Relaxed structures from a DFT study of an adlayer of CH3O on Al-terminated Al3Ti(110)

They can include metastable forms and reference structures, such as a clean host or a free molecule. Learned potentials proposed many of the starting structures, and made any amorphous part.

A slab (Al66CH3OTi18), relaxed in rev-vdW-DF2 with the first 48 atoms held:
89
Lattice="10.842 0 0 -2.7105 12.9145 0 0 0 25" pbc="T T F"
Al 1.355 2.152 6
Al 4.066 2.152 6
Al 6.776 2.152 6
Al 9.487 2.152 6
Al -1.355 6.457 6
Al 1.355 6.457 6
Al 4.066 6.457 6
Al 6.776 6.457 6
Al -1.355 10.762 6
Al 1.355 10.762 6
Al 4.066 10.762 6
Al 6.776 10.762 6
Al 0 0 7.355
Ti 2.711 0 7.355
Al 5.421 0 7.355
Ti 8.132 0 7.355
Ti 0 4.305 7.355
Al 2.71 4.305 7.355
Ti 5.421 4.305 7.355
Al 8.132 4.305 7.355
Al 0 8.61 7.355
Ti 2.711 8.61 7.355
Al 5.421 8.61 7.355
Ti 8.131 8.61 7.355
Al 1.355 2.152 8.71
Al 4.066 2.152 8.71
Al 6.776 2.152 8.71
Al 9.487 2.152 8.71
Al -1.355 6.457 8.71
Al 1.355 6.457 8.71
Al 4.066 6.457 8.71
Al 6.776 6.457 8.71
Al -1.355 10.762 8.71
Al 1.355 10.762 8.71
Al 4.066 10.762 8.71
Al 6.776 10.762 8.71
Ti 0 0 10.066
Al 2.711 0 10.066
Ti 5.421 0 10.066
Al 8.132 0 10.066
Al 0 4.305 10.066
Ti 2.71 4.305 10.066
Al 5.421 4.305 10.066
Ti 8.132 4.305 10.066
Ti 0 8.61 10.066
Al 2.711 8.61 10.066
Ti 5.421 8.61 10.066
Al 8.131 8.61 10.066
Al 1.352 2.153 11.406
Al 4.064 2.155 11.41
Al 6.777 2.156 11.41
Al 9.49 2.155 11.407
Al -1.339 6.455 11.416
Al 1.339 6.455 11.417
Al 4.055 6.457 11.422
Al 6.787 6.457 11.422
Al -1.358 10.765 11.404
Al 1.357 10.765 11.403
Al 4.065 10.768 11.405
Al 6.777 10.768 11.405
Ti 8.132 0.01 12.781
Ti 0.001 4.295 12.781
Ti 5.421 4.296 12.777
Ti 2.719 8.635 12.775
Ti 8.124 8.632 12.776
Ti -0.001 12.909 12.791
Al 0 8.625 12.884
Al -0.001 0.007 12.957
Al 5.422 0.01 12.959
Al 2.718 4.303 12.963
Al 8.124 4.302 12.958
Al 5.421 8.627 12.965
Al 1.487 6.533 14.044
Al 9.357 6.533 14.044
Al 1.363 2.147 14.058
Al 9.482 2.146 14.058
Al 4.067 2.151 14.068
Al 6.773 2.151 14.068
Al 4.103 6.452 14.078
Al 6.739 6.452 14.076
Al -1.36 10.769 14.062
Al 1.36 10.768 14.06
Al 4.069 10.774 14.057
Al 6.774 10.774 14.057
O 0.001 5.95 15.054
C 0.003 5.396 16.396
H -0.891 4.769 16.52
H 0.902 4.777 16.52
H 0 6.216 17.128

A slab (Al66CH3OTi18), relaxed in rev-vdW-DF2 with the first 48 atoms held:
89
Lattice="10.842 0 0 -2.7105 12.9145 0 0 0 25" pbc="T T F"
Al 1.355 2.152 6
Al 4.066 2.152 6
Al 6.776 2.152 6
Al 9.487 2.152 6
Al -1.355 6.457 6
Al 1.355 6.457 6
Al 4.066 6.457 6
Al 6.776 6.457 6
Al -1.355 10.762 6
Al 1.355 10.762 6
Al 4.066 10.762 6
Al 6.776 10.762 6
Al 0 0 7.355
Ti 2.711 0 7.355
Al 5.421 0 7.355
Ti 8.132 0 7.355
Ti 0 4.305 7.355
Al 2.71 4.305 7.355
Ti 5.421 4.305 7.355
Al 8.132 4.305 7.355
Al 0 8.61 7.355
Ti 2.711 8.61 7.355
Al 5.421 8.61 7.355
Ti 8.131 8.61 7.355
Al 1.355 2.152 8.71
Al 4.066 2.152 8.71
Al 6.776 2.152 8.71
Al 9.487 2.152 8.71
Al -1.355 6.457 8.71
Al 1.355 6.457 8.71
Al 4.066 6.457 8.71
Al 6.776 6.457 8.71
Al -1.355 10.762 8.71
Al 1.355 10.762 8.71
Al 4.066 10.762 8.71
Al 6.776 10.762 8.71
Ti 0 0 10.066
Al 2.711 0 10.066
Ti 5.421 0 10.066
Al 8.132 0 10.066
Al 0 4.305 10.066
Ti 2.71 4.305 10.066
Al 5.421 4.305 10.066
Ti 8.132 4.305 10.066
Ti 0 8.61 10.066
Al 2.711 8.61 10.066
Ti 5.421 8.61 10.066
Al 8.131 8.61 10.066
Al 1.356 2.153 11.407
Al 4.061 2.155 11.405
Al 6.78 2.156 11.404
Al 9.487 2.153 11.407
Al 1.355 6.456 11.405
Al 4.066 6.455 11.405
Al 6.779 6.455 11.412
Al 9.483 6.455 11.411
Al -1.349 10.764 11.419
Al 1.368 10.773 11.42
Al 4.054 10.773 11.42
Al 6.77 10.763 11.418
Ti 2.71 8.577 12.729
Ti 2.702 0.011 12.769
Ti 8.139 0.012 12.769
Ti -0.002 4.305 12.783
Ti 5.421 4.289 12.793
Ti 8.132 8.609 12.785
Al 5.421 0.031 12.853
Al 0 0.007 12.962
Al 2.709 4.303 12.963
Al 8.133 4.31 12.963
Al 0.008 8.603 12.989
Al 5.413 8.603 12.989
Al 4.059 2.141 14.063
Al 6.784 2.143 14.061
Al 1.352 2.152 14.059
Al 9.487 2.154 14.059
Al 1.358 6.454 14.06
Al 4.064 6.453 14.06
Al 6.778 6.455 14.068
Al 9.483 6.456 14.066
Al -1.367 10.776 14.074
Al 1.312 10.794 14.101
Al 4.108 10.793 14.102
Al 6.788 10.775 14.074
O 2.709 10.872 15.383
H 2.745 12.777 16.27
C 2.71 11.714 16.562
H 1.794 11.52 17.137
H 3.589 11.47 17.172

A slab (Al66CH3OTi18), relaxed in rev-vdW-DF2 with the first 48 atoms held:
89
Lattice="10.842 0 0 -2.7105 12.9145 0 0 0 25" pbc="T T F"
Al 1.355 2.152 6
Al 4.066 2.152 6
Al 6.776 2.152 6
Al 9.487 2.152 6
Al -1.355 6.457 6
Al 1.355 6.457 6
Al 4.066 6.457 6
Al 6.776 6.457 6
Al -1.355 10.762 6
Al 1.355 10.762 6
Al 4.066 10.762 6
Al 6.776 10.762 6
Al 0 0 7.355
Ti 2.711 0 7.355
Al 5.421 0 7.355
Ti 8.132 0 7.355
Ti 0 4.305 7.355
Al 2.71 4.305 7.355
Ti 5.421 4.305 7.355
Al 8.132 4.305 7.355
Al 0 8.61 7.355
Ti 2.711 8.61 7.355
Al 5.421 8.61 7.355
Ti 8.131 8.61 7.355
Al 1.355 2.152 8.71
Al 4.066 2.152 8.71
Al 6.776 2.152 8.71
Al 9.487 2.152 8.71
Al -1.355 6.457 8.71
Al 1.355 6.457 8.71
Al 4.066 6.457 8.71
Al 6.776 6.457 8.71
Al -1.355 10.762 8.71
Al 1.355 10.762 8.71
Al 4.066 10.762 8.71
Al 6.776 10.762 8.71
Ti 0 0 10.066
Al 2.711 0 10.066
Ti 5.421 0 10.066
Al 8.132 0 10.066
Al 0 4.305 10.066
Ti 2.71 4.305 10.066
Al 5.421 4.305 10.066
Ti 8.132 4.305 10.066
Ti 0 8.61 10.066
Al 2.711 8.61 10.066
Ti 5.421 8.61 10.066
Al 8.131 8.61 10.066
Al 1.357 2.156 11.403
Al 4.065 2.159 11.405
Al 6.777 2.158 11.405
Al 9.484 2.155 11.404
Al 1.354 6.46 11.41
Al 4.066 6.46 11.41
Al 6.779 6.459 11.407
Al 9.484 6.458 11.406
Al -1.372 10.76 11.418
Al 1.345 10.762 11.422
Al 4.076 10.762 11.422
Al 6.793 10.76 11.417
Ti 2.719 0.025 12.774
Ti 8.123 0.023 12.775
Ti -0.001 4.299 12.791
Ti 5.421 4.315 12.781
Ti 2.711 8.602 12.778
Ti 8.132 8.596 12.776
Al 0 0.016 12.882
Al 5.421 0.018 12.964
Al 2.711 4.315 12.959
Al 8.13 4.312 12.957
Al 0.006 8.609 12.965
Al 5.415 8.609 12.96
Al -1.228 10.839 14.048
Al 6.65 10.839 14.047
Al 1.36 2.158 14.061
Al 4.068 2.165 14.057
Al 6.773 2.165 14.057
Al 9.482 2.159 14.062
Al -1.348 6.452 14.059
Al 1.357 6.457 14.068
Al 4.062 6.457 14.068
Al 6.771 6.452 14.059
Al 1.391 10.759 14.078
Al 4.029 10.76 14.077
O 8.131 10.291 15.081
C 8.131 9.752 16.428
H -1.815 9.129 16.559
H 7.234 9.131 16.559
H 8.132 10.58 17.151

A slab (Al66CH3OTi18), relaxed in rev-vdW-DF2 with the first 48 atoms held:
89
Lattice="10.842 0 0 -2.7105 12.9145 0 0 0 25" pbc="T T F"
Al 1.355 2.152 6
Al 4.066 2.152 6
Al 6.776 2.152 6
Al 9.487 2.152 6
Al -1.355 6.457 6
Al 1.355 6.457 6
Al 4.066 6.457 6
Al 6.776 6.457 6
Al -1.355 10.762 6
Al 1.355 10.762 6
Al 4.066 10.762 6
Al 6.776 10.762 6
Al 0 0 7.355
Ti 2.711 0 7.355
Al 5.421 0 7.355
Ti 8.132 0 7.355
Ti 0 4.305 7.355
Al 2.71 4.305 7.355
Ti 5.421 4.305 7.355
Al 8.132 4.305 7.355
Al 0 8.61 7.355
Ti 2.711 8.61 7.355
Al 5.421 8.61 7.355
Ti 8.131 8.61 7.355
Al 1.355 2.152 8.71
Al 4.066 2.152 8.71
Al 6.776 2.152 8.71
Al 9.487 2.152 8.71
Al -1.355 6.457 8.71
Al 1.355 6.457 8.71
Al 4.066 6.457 8.71
Al 6.776 6.457 8.71
Al -1.355 10.762 8.71
Al 1.355 10.762 8.71
Al 4.066 10.762 8.71
Al 6.776 10.762 8.71
Ti 0 0 10.066
Al 2.711 0 10.066
Ti 5.421 0 10.066
Al 8.132 0 10.066
Al 0 4.305 10.066
Ti 2.71 4.305 10.066
Al 5.421 4.305 10.066
Ti 8.132 4.305 10.066
Ti 0 8.61 10.066
Al 2.711 8.61 10.066
Ti 5.421 8.61 10.066
Al 8.131 8.61 10.066
Al 1.356 2.153 11.407
Al 4.062 2.155 11.405
Al 6.78 2.155 11.404
Al 9.487 2.153 11.407
Al 1.356 6.456 11.405
Al 4.066 6.455 11.405
Al 6.779 6.454 11.412
Al 9.483 6.455 11.411
Al -1.349 10.764 11.419
Al 1.368 10.773 11.42
Al 4.054 10.773 11.42
Al 6.77 10.763 11.418
Ti 2.711 8.576 12.729
Ti 2.703 0.011 12.77
Ti 8.14 0.012 12.769
Ti -0.001 4.305 12.783
Ti 5.422 4.289 12.793
Ti 8.132 8.608 12.785
Al 5.422 0.031 12.853
Al 0 0.007 12.962
Al 2.709 4.303 12.963
Al 8.133 4.309 12.964
Al 0.008 8.602 12.989
Al 5.413 8.603 12.989
Al 4.059 2.141 14.063
Al 6.785 2.142 14.061
Al 1.353 2.151 14.059
Al 9.488 2.153 14.059
Al 1.358 6.453 14.06
Al 4.064 6.452 14.06
Al 6.779 6.455 14.068
Al 9.483 6.456 14.066
Al -1.366 10.775 14.074
Al 1.314 10.792 14.101
Al 4.109 10.792 14.102
Al 6.789 10.775 14.074
O 2.712 10.871 15.382
H 2.634 12.77 16.278
C 2.712 11.708 16.565
H 3.647 11.544 17.118
H 1.856 11.432 17.195

A slab (Al66C4H12O4Ti18), relaxed in rev-vdW-DF2 with the first 48 atoms held:
104
Lattice="10.842 0 0 -2.7105 12.9145 0 0 0 25" pbc="T T F"
Al 1.355 2.152 6
Al 4.066 2.152 6
Al 6.776 2.152 6
Al 9.487 2.152 6
Al -1.355 6.457 6
Al 1.355 6.457 6
Al 4.066 6.457 6
Al 6.776 6.457 6
Al -1.355 10.762 6
Al 1.355 10.762 6
Al 4.066 10.762 6
Al 6.776 10.762 6
Al 0 0 7.355
Ti 2.711 0 7.355
Al 5.421 0 7.355
Ti 8.132 0 7.355
Ti 0 4.305 7.355
Al 2.71 4.305 7.355
Ti 5.421 4.305 7.355
Al 8.132 4.305 7.355
Al 0 8.61 7.355
Ti 2.711 8.61 7.355
Al 5.421 8.61 7.355
Ti 8.131 8.61 7.355
Al 1.355 2.152 8.71
Al 4.066 2.152 8.71
Al 6.776 2.152 8.71
Al 9.487 2.152 8.71
Al -1.355 6.457 8.71
Al 1.355 6.457 8.71
Al 4.066 6.457 8.71
Al 6.776 6.457 8.71
Al -1.355 10.762 8.71
Al 1.355 10.762 8.71
Al 4.066 10.762 8.71
Al 6.776 10.762 8.71
Ti 0 0 10.066
Al 2.711 0 10.066
Ti 5.421 0 10.066
Al 8.132 0 10.066
Al 0 4.305 10.066
Ti 2.71 4.305 10.066
Al 5.421 4.305 10.066
Ti 8.132 4.305 10.066
Ti 0 8.61 10.066
Al 2.711 8.61 10.066
Ti 5.421 8.61 10.066
Al 8.131 8.61 10.066
Al 1.345 2.138 11.403
Al 4.074 2.139 11.402
Al 6.766 2.138 11.403
Al 9.495 2.139 11.402
Al -1.356 6.457 11.449
Al 1.355 6.457 11.45
Al 4.065 6.457 11.449
Al 6.776 6.457 11.45
Al -1.365 10.775 11.404
Al 1.364 10.775 11.403
Al 4.056 10.775 11.404
Al 6.785 10.775 11.403
Ti -0.001 4.272 12.723
Ti 5.42 4.272 12.723
Ti 2.71 8.641 12.724
Ti 8.131 8.641 12.724
Ti 2.71 -0.001 12.81
Ti 8.131 -0.001 12.81
Al 2.71 4.217 12.861
Al 8.131 4.217 12.862
Al -0.001 8.695 12.863
Al 5.42 8.695 12.863
Al -2.71 12.913 12.963
Al 2.711 12.913 12.963
Al 1.342 2.163 14.068
Al 4.079 2.159 14.066
Al 6.763 2.162 14.068
Al 9.5 2.159 14.066
Al -1.368 10.75 14.069
Al 4.053 10.75 14.069
Al 1.368 10.753 14.066
Al 6.789 10.753 14.066
Al -1.354 6.456 14.19
Al 1.357 6.455 14.19
Al 4.067 6.456 14.19
Al 6.778 6.455 14.19
O 2.711 6.164 15.447
O 8.132 6.164 15.447
O 0.001 6.74 15.447
O 5.422 6.741 15.447
H 3.053 4.214 16.13
H 8.464 4.211 16.126
H 0.335 8.686 16.144
H 5.769 8.684 16.144
C 2.711 5.192 16.509
C 8.131 5.19 16.508
C -0.001 7.703 16.517
C 5.422 7.705 16.516
H 1.69 5.087 16.903
H 7.111 5.092 16.908
H -1.02 7.799 16.917
H 4.4 7.811 16.908
H 3.388 5.531 17.306
H 8.816 5.524 17.302
H 0.683 7.362 17.309
H 6.096 7.358 17.312

A slab (Al66C4H12O4Ti18), relaxed in rev-vdW-DF2 with the first 48 atoms held:
104
Lattice="10.842 0 0 -2.7105 12.9145 0 0 0 25" pbc="T T F"
Al 1.355 2.152 6
Al 4.066 2.152 6
Al 6.776 2.152 6
Al 9.487 2.152 6
Al -1.355 6.457 6
Al 1.355 6.457 6
Al 4.066 6.457 6
Al 6.776 6.457 6
Al -1.355 10.762 6
Al 1.355 10.762 6
Al 4.066 10.762 6
Al 6.776 10.762 6
Al 0 0 7.355
Ti 2.711 0 7.355
Al 5.421 0 7.355
Ti 8.132 0 7.355
Ti 0 4.305 7.355
Al 2.71 4.305 7.355
Ti 5.421 4.305 7.355
Al 8.132 4.305 7.355
Al 0 8.61 7.355
Ti 2.711 8.61 7.355
Al 5.421 8.61 7.355
Ti 8.131 8.61 7.355
Al 1.355 2.152 8.71
Al 4.066 2.152 8.71
Al 6.776 2.152 8.71
Al 9.487 2.152 8.71
Al -1.355 6.457 8.71
Al 1.355 6.457 8.71
Al 4.066 6.457 8.71
Al 6.776 6.457 8.71
Al -1.355 10.762 8.71
Al 1.355 10.762 8.71
Al 4.066 10.762 8.71
Al 6.776 10.762 8.71
Ti 0 0 10.066
Al 2.711 0 10.066
Ti 5.421 0 10.066
Al 8.132 0 10.066
Al 0 4.305 10.066
Ti 2.71 4.305 10.066
Al 5.421 4.305 10.066
Ti 8.132 4.305 10.066
Ti 0 8.61 10.066
Al 2.711 8.61 10.066
Ti 5.421 8.61 10.066
Al 8.131 8.61 10.066
Al 1.345 2.138 11.403
Al 4.074 2.139 11.403
Al 6.766 2.138 11.403
Al 9.495 2.139 11.403
Al -1.356 6.458 11.449
Al 1.355 6.457 11.449
Al 4.065 6.458 11.449
Al 6.776 6.457 11.449
Al -1.365 10.776 11.404
Al 1.365 10.776 11.403
Al 4.056 10.776 11.404
Al 6.786 10.776 11.403
Ti -0.001 4.272 12.723
Ti 5.42 4.272 12.723
Ti 2.71 8.642 12.723
Ti 8.131 8.642 12.723
Ti 2.71 0 12.811
Ti 8.131 0 12.811
Al 2.71 4.218 12.863
Al 8.131 4.218 12.863
Al -0.001 8.696 12.863
Al 5.42 8.697 12.863
Al 0.001 0 12.964
Al 5.422 0 12.964
Al 1.343 2.164 14.069
Al 4.079 2.16 14.066
Al 6.764 2.164 14.069
Al 9.5 2.16 14.067
Al -1.368 10.75 14.069
Al 1.368 10.754 14.066
Al 4.053 10.75 14.069
Al 6.789 10.754 14.066
Al -1.353 6.458 14.187
Al 1.358 6.455 14.187
Al 4.069 6.458 14.187
Al 6.779 6.455 14.188
O 2.712 6.175 15.444
O 8.133 6.176 15.444
O 0.002 6.74 15.444
O 5.423 6.741 15.444
H 3.167 4.268 16.178
H 8.57 4.263 16.175
H 0.468 8.644 16.18
H 5.9 8.642 16.183
C 2.715 5.215 16.518
C 8.135 5.216 16.518
C 0.003 7.702 16.516
C 5.423 7.704 16.516
H 1.68 5.026 16.837
H -1.033 7.902 16.826
H 4.386 7.914 16.816
H 7.101 5.042 16.85
H 3.3 5.619 17.358
H 8.735 5.612 17.352
H 0.575 7.293 17.363
H 5.984 7.291 17.367

A slab (Al66C4H12O4Ti18), relaxed in rev-vdW-DF2 with the first 48 atoms held:
104
Lattice="10.842 0 0 -2.7105 12.9145 0 0 0 25" pbc="T T F"
Al 1.355 2.152 6
Al 4.066 2.152 6
Al 6.776 2.152 6
Al 9.487 2.152 6
Al -1.355 6.457 6
Al 1.355 6.457 6
Al 4.066 6.457 6
Al 6.776 6.457 6
Al -1.355 10.762 6
Al 1.355 10.762 6
Al 4.066 10.762 6
Al 6.776 10.762 6
Al 0 0 7.355
Ti 2.711 0 7.355
Al 5.421 0 7.355
Ti 8.132 0 7.355
Ti 0 4.305 7.355
Al 2.71 4.305 7.355
Ti 5.421 4.305 7.355
Al 8.132 4.305 7.355
Al 0 8.61 7.355
Ti 2.711 8.61 7.355
Al 5.421 8.61 7.355
Ti 8.131 8.61 7.355
Al 1.355 2.152 8.71
Al 4.066 2.152 8.71
Al 6.776 2.152 8.71
Al 9.487 2.152 8.71
Al -1.355 6.457 8.71
Al 1.355 6.457 8.71
Al 4.066 6.457 8.71
Al 6.776 6.457 8.71
Al -1.355 10.762 8.71
Al 1.355 10.762 8.71
Al 4.066 10.762 8.71
Al 6.776 10.762 8.71
Ti 0 0 10.066
Al 2.711 0 10.066
Ti 5.421 0 10.066
Al 8.132 0 10.066
Al 0 4.305 10.066
Ti 2.71 4.305 10.066
Al 5.421 4.305 10.066
Ti 8.132 4.305 10.066
Ti 0 8.61 10.066
Al 2.711 8.61 10.066
Ti 5.421 8.61 10.066
Al 8.131 8.61 10.066
Al 1.37 2.139 11.415
Al 4.05 2.14 11.416
Al 6.755 2.143 11.42
Al 9.508 2.141 11.42
Al -1.358 6.466 11.448
Al 1.342 6.475 11.418
Al 4.079 6.475 11.418
Al 6.779 6.468 11.448
Al -1.359 10.769 11.403
Al 1.36 10.77 11.402
Al 4.059 10.773 11.407
Al 6.782 10.771 11.406
Ti 0.001 4.298 12.722
Ti 5.421 4.301 12.722
Ti 8.132 8.648 12.726
Ti 2.71 8.626 12.755
Ti 0.001 12.88 12.789
Ti 5.42 12.901 12.801
Al 2.711 4.27 12.923
Al 8.132 4.262 12.881
Al -0.004 8.667 12.86
Al 5.425 8.67 12.86
Al 5.427 -0.001 12.961
Al 8.125 12.911 12.964
Al 1.226 2.215 14.053
Al 4.194 2.215 14.053
Al 6.8 2.156 14.083
Al 9.462 2.16 14.085
Al 1.405 6.47 14.099
Al 4.017 6.469 14.101
Al -1.373 10.736 14.066
Al 1.373 10.743 14.058
Al 6.781 10.744 14.075
Al 4.06 10.752 14.07
Al -1.331 6.474 14.203
Al 6.75 6.476 14.207
O 2.71 1.639 15.078
O 0.094 6.666 15.44
O 5.325 6.676 15.44
O 8.133 6.251 15.466
H 7.659 4.35 16.215
H 4.758 8.534 16.227
H 0.454 8.594 16.184
C 2.709 1.057 16.404
H 1.814 0.429 16.514
H 3.607 0.432 16.516
C 8.129 5.291 16.546
C 0.13 7.6 16.539
C 5.292 7.619 16.532
H 6.321 7.882 16.819
H 9.165 5.088 16.854
H -0.875 7.681 16.977
H 2.706 1.86 17.155
H 0.839 7.231 17.295
H 7.562 5.707 17.392
H 4.773 7.156 17.385

A slab (Al66C4H12O4Ti18), relaxed in rev-vdW-DF2 with the first 48 atoms held:
104
Lattice="10.842 0 0 -2.7105 12.9145 0 0 0 25" pbc="T T F"
Al 1.355 2.152 6
Al 4.066 2.152 6
Al 6.776 2.152 6
Al 9.487 2.152 6
Al -1.355 6.457 6
Al 1.355 6.457 6
Al 4.066 6.457 6
Al 6.776 6.457 6
Al -1.355 10.762 6
Al 1.355 10.762 6
Al 4.066 10.762 6
Al 6.776 10.762 6
Al 0 0 7.355
Ti 2.711 0 7.355
Al 5.421 0 7.355
Ti 8.132 0 7.355
Ti 0 4.305 7.355
Al 2.71 4.305 7.355
Ti 5.421 4.305 7.355
Al 8.132 4.305 7.355
Al 0 8.61 7.355
Ti 2.711 8.61 7.355
Al 5.421 8.61 7.355
Ti 8.131 8.61 7.355
Al 1.355 2.152 8.71
Al 4.066 2.152 8.71
Al 6.776 2.152 8.71
Al 9.487 2.152 8.71
Al -1.355 6.457 8.71
Al 1.355 6.457 8.71
Al 4.066 6.457 8.71
Al 6.776 6.457 8.71
Al -1.355 10.762 8.71
Al 1.355 10.762 8.71
Al 4.066 10.762 8.71
Al 6.776 10.762 8.71
Ti 0 0 10.066
Al 2.711 0 10.066
Ti 5.421 0 10.066
Al 8.132 0 10.066
Al 0 4.305 10.066
Ti 2.71 4.305 10.066
Al 5.421 4.305 10.066
Ti 8.132 4.305 10.066
Ti 0 8.61 10.066
Al 2.711 8.61 10.066
Ti 5.421 8.61 10.066
Al 8.131 8.61 10.066
Al 1.337 2.146 11.419
Al 4.085 2.149 11.419
Al 6.789 2.142 11.416
Al 9.475 2.139 11.416
Al 1.366 6.449 11.421
Al 9.477 6.447 11.418
Al 4.069 6.465 11.45
Al 6.771 6.462 11.447
Al -1.356 10.771 11.413
Al 1.357 10.773 11.412
Al 4.058 10.773 11.4
Al 6.784 10.771 11.399
Ti 0.005 4.306 12.745
Ti 5.416 4.301 12.718
Ti 2.702 8.648 12.728
Ti 8.139 8.641 12.73
Ti 2.71 0.018 12.794
Al 8.13 4.269 12.82
Ti 5.423 12.876 12.762
Al 2.713 4.272 12.861
Al 5.42 8.678 12.875
Al 0.003 0.006 12.971
Al 5.42 0.008 12.977
Al 0 8.662 13.002
Al 1.375 2.171 14.077
Al 4.05 2.183 14.082
Al 6.666 2.249 14.067
Al 9.597 2.236 14.062
Al -1.301 6.457 14.095
Al 1.301 6.46 14.092
Al 4.044 10.749 14.066
Al -1.354 10.776 14.075
Al 1.354 10.777 14.076
Al 6.798 10.751 14.063
Al 6.799 6.445 14.207
Al 4.041 6.456 14.205
O 8.131 1.837 15.191
O 2.612 6.278 15.436
O 8.229 6.25 15.434
O 5.42 6.697 15.466
H 2.281 4.345 16.181
H 5.754 8.645 16.166
H 8.91 4.451 16.256
C 8.127 1.204 16.49
C 2.571 5.348 16.539
C 8.267 5.306 16.523
C 5.427 7.661 16.542
H 7.23 0.575 16.582
H 9.022 0.572 16.585
H 7.249 4.942 16.729
H 3.567 5.294 17.002
H 4.411 7.75 16.953
H 8.127 1.977 17.274
H 1.836 5.704 17.276
H 6.12 7.319 17.324
H 8.672 5.806 17.415

A slab (Al66C6H18O6Ti18), relaxed in rev-vdW-DF2 with the first 48 atoms held:
114
Lattice="10.842 0 0 -2.7105 12.9145 0 0 0 25" pbc="T T F"
Al 1.355 2.152 6
Al 4.066 2.152 6
Al 6.776 2.152 6
Al 9.487 2.152 6
Al -1.355 6.457 6
Al 1.355 6.457 6
Al 4.066 6.457 6
Al 6.776 6.457 6
Al -1.355 10.762 6
Al 1.355 10.762 6
Al 4.066 10.762 6
Al 6.776 10.762 6
Al 0 0 7.355
Ti 2.711 0 7.355
Al 5.421 0 7.355
Ti 8.132 0 7.355
Ti 0 4.305 7.355
Al 2.71 4.305 7.355
Ti 5.421 4.305 7.355
Al 8.132 4.305 7.355
Al 0 8.61 7.355
Ti 2.711 8.61 7.355
Al 5.421 8.61 7.355
Ti 8.131 8.61 7.355
Al 1.355 2.152 8.71
Al 4.066 2.152 8.71
Al 6.776 2.152 8.71
Al 9.487 2.152 8.71
Al -1.355 6.457 8.71
Al 1.355 6.457 8.71
Al 4.066 6.457 8.71
Al 6.776 6.457 8.71
Al -1.355 10.762 8.71
Al 1.355 10.762 8.71
Al 4.066 10.762 8.71
Al 6.776 10.762 8.71
Ti 0 0 10.066
Al 2.711 0 10.066
Ti 5.421 0 10.066
Al 8.132 0 10.066
Al 0 4.305 10.066
Ti 2.71 4.305 10.066
Al 5.421 4.305 10.066
Ti 8.132 4.305 10.066
Ti 0 8.61 10.066
Al 2.711 8.61 10.066
Ti 5.421 8.61 10.066
Al 8.131 8.61 10.066
Al 1.332 2.128 11.402
Al 4.082 2.143 11.429
Al 6.787 2.137 11.408
Al -1.352 6.464 11.439
Al 1.356 6.463 11.441
Al 4.069 6.47 11.449
Al 6.778 6.471 11.444
Al -1.357 10.777 11.398
Al 1.363 10.779 11.406
Al 4.056 10.776 11.399
Al 6.781 10.776 11.397
Al 9.476 2.119 11.454
Ti -0.001 4.284 12.701
Ti 5.415 4.316 12.717
Ti 2.712 8.647 12.726
Ti 8.132 8.667 12.735
Ti 5.414 12.867 12.747
Ti 2.72 0 12.788
Al 8.133 4.254 12.839
Al 10.841 0 12.873
Al 2.705 4.267 12.869
Al 0.003 8.709 12.862
Al 5.42 8.703 12.863
Al 5.426 0.009 12.978
Al 1.416 2.186 14.099
Al 4.068 2.167 14.093
Al 6.664 2.238 14.051
Al -1.352 10.778 14.071
Al 1.367 10.767 14.074
Al 4.045 10.759 14.067
Al 6.784 10.765 14.078
Al 1.366 6.497 14.175
Al 4.065 6.478 14.207
Al 6.756 6.456 14.19
Al 9.477 6.469 14.172
Al 9.588 2.258 14.25
O 8.049 1.983 15.309
O 8.126 6.21 15.443
O -0.003 6.719 15.431
O 0.153 1.963 15.514
O 2.7 6.188 15.458
O 5.422 6.782 15.464
H 2.97 4.224 16.132
H -0.469 8.613 16.195
H 4.868 8.652 16.223
H 10.567 0.048 16.271
H 7.312 4.524 16.368
C 0.308 0.947 16.532
C 2.677 5.216 16.517
C 8.113 5.264 16.526
C -0.014 7.662 16.521
C 5.445 7.759 16.52
H 1.369 0.664 16.604
C 7.856 1.453 16.635
H 9.083 4.742 16.574
H 8.123 0.386 16.656
H 6.485 8.056 16.721
H 1.019 7.848 16.849
H 6.797 1.564 16.912
H 1.66 5.157 16.933
H 8.479 2.014 17.348
H 3.385 5.524 17.302
H -0.601 7.241 17.351
H 5 7.32 17.426
H -0.032 1.349 17.498
H 7.935 5.801 17.471
